Relaxed structures from a DFT study of Ru(dmpd)2 adsorbed on Ru(0001) precovered with 10.1 H per nm²

They can include metastable forms and reference structures, such as a clean host or a free molecule. Learned potentials proposed many of the starting structures, and made any amorphous part.

A slab (H16Ru100), relaxed in rev-vdW-DF2 with the first 50 atoms held:
116
Lattice="13.5531 0 0 -6.7765 11.7373 0 0 0 27.5" pbc="T T F"
Ru 0 1.565 6
Ru 2.711 1.565 6
Ru 5.421 1.565 6
Ru 8.132 1.565 6
Ru 10.842 1.565 6
Ru -1.355 3.912 6
Ru 1.355 3.912 6
Ru 4.066 3.912 6
Ru 6.777 3.912 6
Ru 9.487 3.912 6
Ru -2.711 6.26 6
Ru 0 6.26 6
Ru 2.711 6.26 6
Ru 5.421 6.26 6
Ru 8.132 6.26 6
Ru -4.066 8.607 6
Ru -1.355 8.607 6
Ru 1.355 8.607 6
Ru 4.066 8.607 6
Ru 6.776 8.607 6
Ru -5.421 10.955 6
Ru -2.711 10.955 6
Ru 0 10.955 6
Ru 2.711 10.955 6
Ru 5.421 10.955 6
Ru 1.355 0.782 8.138
Ru 4.066 0.782 8.138
Ru 6.777 0.782 8.138
Ru 9.487 0.782 8.138
Ru 12.198 0.782 8.138
Ru 0 3.13 8.138
Ru 2.711 3.13 8.138
Ru 5.421 3.13 8.138
Ru 8.132 3.13 8.138
Ru 10.843 3.13 8.138
Ru -1.355 5.477 8.138
Ru 1.355 5.477 8.138
Ru 4.066 5.477 8.138
Ru 6.777 5.477 8.138
Ru 9.487 5.477 8.138
Ru -2.711 7.825 8.138
Ru 0 7.825 8.138
Ru 2.711 7.825 8.138
Ru 5.421 7.825 8.138
Ru 8.132 7.825 8.138
Ru -4.066 10.172 8.138
Ru -1.355 10.172 8.138
Ru 1.355 10.172 8.138
Ru 4.066 10.172 8.138
Ru 6.777 10.172 8.138
Ru 0.001 1.564 10.268
Ru 2.712 1.564 10.27
Ru 5.426 1.564 10.257
Ru 8.135 1.559 10.265
Ru 10.84 1.567 10.268
Ru -1.353 3.912 10.261
Ru 1.358 3.911 10.269
Ru 4.07 3.912 10.273
Ru 6.777 3.911 10.255
Ru 9.483 3.912 10.261
Ru -2.709 6.261 10.258
Ru -0.004 6.261 10.268
Ru 2.712 6.26 10.261
Ru 5.423 6.259 10.257
Ru 8.138 6.26 10.264
Ru -4.066 8.607 10.264
Ru -1.35 8.608 10.269
Ru 1.36 8.61 10.26
Ru 4.064 8.611 10.267
Ru 6.777 8.604 10.269
Ru -2.706 10.949 10.262
Ru -5.419 10.955 10.267
Ru 0.006 10.956 10.26
Ru 2.705 10.951 10.253
Ru 5.419 10.954 10.264
Ru 9.485 0.749 12.342
Ru 6.774 0.772 12.324
Ru 0.04 7.839 12.347
Ru 2.703 7.825 12.324
Ru -1.318 10.191 12.345
Ru 1.348 10.17 12.323
Ru 4.036 10.18 12.341
Ru 1.355 0.788 12.392
Ru 4.103 0.778 12.364
Ru 12.176 0.77 12.362
Ru -0.01 3.135 12.393
Ru 2.714 3.129 12.393
Ru 5.443 3.097 12.363
Ru 8.129 3.11 12.364
Ru 10.839 3.138 12.364
Ru -1.361 5.472 12.364
Ru 1.37 5.511 12.363
Ru 4.048 5.509 12.367
Ru 6.761 5.471 12.388
Ru 9.514 5.462 12.364
Ru -2.69 7.816 12.395
Ru 5.384 7.821 12.368
Ru 8.13 7.826 12.391
Ru -4.046 10.182 12.39
Ru 6.759 10.18 12.393
H 4.114 2.325 13.43
H 9.457 2.326 13.411
H 1.352 2.353 13.435
H 12.171 2.358 13.423
H -0.014 4.71 13.416
H 2.713 4.743 13.431
H 5.439 4.702 13.412
H 8.126 4.673 13.405
H -4.048 7.033 13.42
H 6.754 7.028 13.416
H -1.348 7.052 13.42
H -2.682 9.395 13.414
H 5.371 9.386 13.417
H 8.128 9.389 13.418
H -4.04 11.731 13.421
H 6.754 11.724 13.432
